Relaxed structures: R-3m PtCoO2(0001) on F-43m ZnS(111)B

7 cells of PtCoO2(0001) on 4 of ZnS(111)B, with [5-4-10] along [10-1]; the film is strained by +2.0% and +2.0% in the plane and −0.6% along its normal. The learned potential PET-MAD placed the film on the substrate, for up to three pairs of terminations. DFT then relaxed up to 6 Å on each side of the interface, with the rest of the substrate held and the rest of the film rigid, and the same atoms of each slab alone.

The interface (14 Co, 28 O, 14 Pt, 32 S and 32 Zn atoms), relaxed in r2SCAN+rVV10:
120
Lattice="7.595 0 0 3.7975 6.5775 0 0 0 50.4" pbc="T T F"
S 5.033 0.703 7.376
Zn 3.96 1.877 8.97
Zn 9.3 5.765 8.978
Zn 7.683 2.244 9.677
S 2.047 3.372 9.732
Zn 5.662 5.463 9.944
S 7.522 0.006 10.074
S 5.664 3.227 10.07
S 7.532 6.544 10.344
Zn 1.961 3.324 12.16
Zn 7.583 0.013 12.423
Zn 5.7 3.275 12.422
Zn 7.558 6.557 12.6
S 5.692 1.096 13.21
S 1.864 1.172 13.171
S 7.644 4.317 13.17
S 3.797 4.386 13.15
Zn 1.899 1.096 15.501
Zn 5.696 1.096 15.501
Zn 3.798 4.385 15.501
Zn 7.595 4.385 15.501
S 3.798 2.192 16.276
S 7.595 2.192 16.276
S 5.696 5.481 16.276
S 9.494 5.481 16.276
Zn 3.798 2.192 18.602
Zn 7.595 2.192 18.602
Zn 5.696 5.481 18.602
Zn 9.494 5.481 18.602
S 0 0 19.377
S 3.798 0 19.377
S 1.899 3.289 19.377
S 5.696 3.289 19.377
Zn 0 0 21.703
Zn 3.798 0 21.703
Zn 1.899 3.289 21.703
Zn 5.696 3.289 21.703
S 1.899 1.096 22.478
S 5.696 1.096 22.478
S 3.798 4.385 22.478
S 7.595 4.385 22.478
Zn 1.899 1.096 24.803
Zn 5.696 1.096 24.803
Zn 3.798 4.385 24.803
Zn 7.595 4.385 24.803
S 3.798 2.192 25.578
S 7.595 2.192 25.578
S 5.696 5.481 25.578
S 9.494 5.481 25.578
Zn 3.79 2.151 27.88
Zn 7.633 2.201 27.88
Zn 5.668 5.503 27.88
Zn 9.494 5.478 28.013
S 5.698 3.285 28.529
S 0.034 0.054 28.748
S 1.933 3.228 28.747
S 7.529 6.574 28.748
Zn 5.691 3.283 30.849
Zn 0.504 0.227 31.083
Zn 3.343 0.312 31.084
Zn 1.841 2.73 31.082
S 3.781 4.463 31.349
S 5.63 1.036 31.35
S 7.669 4.348 31.352
Pt 1.899 1.091 33.002
Pt 6.687 0.295 33.281
Pt 4.657 1.908 33.29
Pt 7.393 3.071 33.292
Pt 2.614 3.91 33.28
Pt 5.02 4.882 33.289
Pt 7.795 5.632 33.282
O 1.897 1.091 35.24
O 6.802 0.143 35.309
O 4.578 2.047 35.316
O 7.322 2.934 35.317
O 2.421 3.892 35.307
O 5.182 4.871 35.316
O 7.863 5.812 35.308
Co 3.511 0.787 36.239
Co 8.947 2.64 36.239
Co 4.063 3.603 36.25
Co 6.787 4.536 36.25
Co 9.492 5.475 36.245
Co 4.625 6.423 36.24
Co 6.233 1.711 36.252
O 5.145 0.463 37.188
O 7.865 1.398 37.187
O 2.977 2.346 37.186
O 5.694 3.284 37.188
O 8.411 4.217 37.188
O 3.528 5.169 37.188
O 6.243 6.106 37.187
Pt 5.151 0.465 39.19
Pt 7.863 1.404 39.19
Pt 2.981 2.344 39.19
Pt 5.693 3.283 39.19
Pt 8.406 4.223 39.19
Pt 3.523 5.163 39.19
Pt 6.236 6.102 39.19
O 5.149 0.464 41.161
O 7.861 1.404 41.161
O 2.979 2.343 41.161
O 5.691 3.283 41.161
O 8.404 4.223 41.161
O 3.521 5.162 41.161
O 6.234 6.102 41.161
Co 6.777 0.153 42.136
Co 1.895 1.093 42.136
Co 4.607 2.032 42.136
Co 7.32 2.972 42.136
Co 2.438 3.911 42.136
Co 5.15 4.851 42.136
Co 7.863 5.791 42.136
O 3.523 0.78 42.984
O 6.236 1.72 42.984
O 8.948 2.66 42.984
O 4.066 3.599 42.984
O 6.778 4.539 42.984
O 9.491 5.479 42.984
O 4.608 6.418 42.984

The strained slab of R-3m PtCoO2(0001) alone (14 Co, 28 O and 14 Pt atoms), relaxed in r2SCAN+rVV10:
56
Lattice="7.595 0 0 3.7975 6.5775 0 0 0 23.04" pbc="T T F"
Pt 6.782 0.146 6.678
Pt 1.9 1.086 6.678
Pt 4.613 2.026 6.678
Pt 7.325 2.965 6.678
Pt 2.442 3.905 6.679
Pt 5.155 4.845 6.678
Pt 7.867 5.784 6.678
O 6.779 0.149 8.702
O 1.897 1.089 8.702
O 4.609 2.029 8.702
O 7.322 2.968 8.702
O 2.439 3.908 8.702
O 5.152 4.848 8.702
O 7.864 5.787 8.702
Co 3.524 0.776 9.644
Co 6.237 1.715 9.644
Co 8.949 2.655 9.645
Co 4.067 3.595 9.644
Co 6.779 4.534 9.645
Co 9.492 5.474 9.644
Co 4.609 6.413 9.644
O 5.152 0.463 10.593
O 7.864 1.402 10.593
O 2.982 2.342 10.593
O 5.694 3.281 10.593
O 8.407 4.221 10.593
O 3.524 5.161 10.593
O 6.237 6.1 10.593
Pt 5.15 0.463 12.594
Pt 7.863 1.402 12.594
Pt 2.98 2.342 12.594
Pt 5.693 3.281 12.594
Pt 8.405 4.221 12.594
Pt 3.523 5.161 12.594
Pt 6.235 6.1 12.594
O 5.148 0.462 14.565
O 7.86 1.402 14.565
O 2.978 2.341 14.565
O 5.691 3.281 14.565
O 8.403 4.22 14.565
O 3.521 5.16 14.565
O 6.233 6.1 14.565
Co 6.777 0.151 15.54
Co 1.894 1.09 15.54
Co 4.607 2.03 15.54
Co 7.319 2.97 15.54
Co 2.437 3.909 15.54
Co 5.149 4.849 15.54
Co 7.862 5.788 15.54
O 3.522 0.778 16.388
O 6.235 1.718 16.388
O 8.947 2.658 16.388
O 4.065 3.597 16.388
O 6.777 4.537 16.388
O 9.49 5.476 16.388
O 4.607 6.416 16.388

The interface (14 Co, 28 O, 14 Pt, 32 S and 32 Zn atoms), relaxed in r2SCAN+rVV10:
120
Lattice="7.595 0 0 3.7975 6.5775 0 0 0 48" pbc="T T F"
Zn 5.695 1.235 6.917
Zn 3.918 4.321 6.915
Zn 7.482 4.325 6.917
S 3.657 2.116 7.015
S 7.733 2.116 7.016
S 5.697 5.645 7.019
S 9.497 5.485 7.06
Zn 3.785 2.186 9.336
Zn 7.609 2.187 9.338
Zn 5.697 5.496 9.339
Zn 9.496 5.483 9.437
S 5.697 3.288 10.149
S 0.006 0.004 10.165
S 3.794 0.004 10.165
S 1.9 3.284 10.165
Zn 0 0 12.483
Zn 3.798 0 12.483
Zn 1.899 3.289 12.483
Zn 5.696 3.289 12.483
S 1.899 1.096 13.258
S 5.696 1.096 13.258
S 3.798 4.385 13.258
S 7.595 4.385 13.258
Zn 1.899 1.096 15.584
Zn 5.696 1.096 15.584
Zn 3.798 4.385 15.584
Zn 7.595 4.385 15.584
S 3.798 2.192 16.359
S 7.595 2.192 16.359
S 5.696 5.481 16.359
S 9.494 5.481 16.359
Zn 3.798 2.192 18.684
Zn 7.595 2.192 18.684
Zn 5.696 5.481 18.684
Zn 9.494 5.481 18.684
S 0 0 19.46
S 3.798 0 19.46
S 1.899 3.289 19.46
S 5.696 3.289 19.46
Zn 0 0 21.785
Zn 3.798 0 21.785
Zn 1.899 3.289 21.785
Zn 5.696 3.289 21.785
S 1.899 1.096 22.56
S 5.696 1.096 22.56
S 3.798 4.385 22.56
S 7.595 4.385 22.56
Zn 1.901 1.094 24.808
Zn 5.665 1.019 24.917
Zn 3.75 4.449 24.917
Zn 7.679 4.393 24.917
S 7.621 2.13 25.576
S 3.735 2.2 25.579
S 5.739 5.531 25.578
S 9.496 5.48 25.935
Zn 7.632 1.953 27.885
Zn 3.582 2.278 27.89
S 5.699 3.286 27.905
Zn 5.886 5.626 27.887
Zn 9.499 5.477 28.633
S 3.79 0.252 28.977
S 9.28 3.146 28.975
S 4.03 6.456 28.978
Zn 5.718 3.283 30.023
Pt 8.94 2.722 31.249
Pt 3.597 0.762 31.252
Pt 9.506 5.466 31.267
Pt 4.572 6.369 31.253
Pt 6.344 1.455 31.414
Pt 3.811 3.627 31.411
Pt 6.965 4.759 31.412
O 3.543 0.801 33.342
O 8.934 2.655 33.34
O 4.633 6.396 33.342
O 6.241 1.732 33.447
O 4.093 3.595 33.447
O 6.777 4.524 33.447
O 9.502 5.476 33.445
Co 5.157 0.465 34.35
Co 7.879 1.401 34.327
Co 2.986 2.341 34.327
Co 8.418 4.22 34.35
Co 3.536 5.166 34.35
Co 6.246 6.109 34.328
Co 5.704 3.284 34.369
O 6.794 0.156 35.289
O 1.906 1.092 35.27
O 4.6 2.029 35.293
O 7.342 2.956 35.293
O 2.45 3.903 35.289
O 5.169 4.867 35.293
O 7.867 5.792 35.289
Pt 6.787 0.151 37.289
Pt 1.905 1.091 37.289
Pt 4.617 2.031 37.289
Pt 7.33 2.97 37.289
Pt 2.447 3.91 37.289
Pt 5.16 4.85 37.289
Pt 7.872 5.789 37.289
O 6.785 0.151 39.261
O 1.903 1.091 39.261
O 4.615 2.03 39.261
O 7.328 2.97 39.261
O 2.445 3.909 39.261
O 5.158 4.849 39.261
O 7.87 5.789 39.261
Co 3.531 0.779 40.235
Co 6.244 1.719 40.235
Co 8.956 2.659 40.235
Co 4.074 3.598 40.235
Co 6.786 4.538 40.235
Co 9.499 5.477 40.235
Co 4.616 6.417 40.235
O 5.16 0.467 41.084
O 7.872 1.407 41.084
O 2.99 2.346 41.084
O 5.702 3.286 41.084
O 8.415 4.226 41.084
O 3.532 5.165 41.084
O 6.245 6.105 41.084
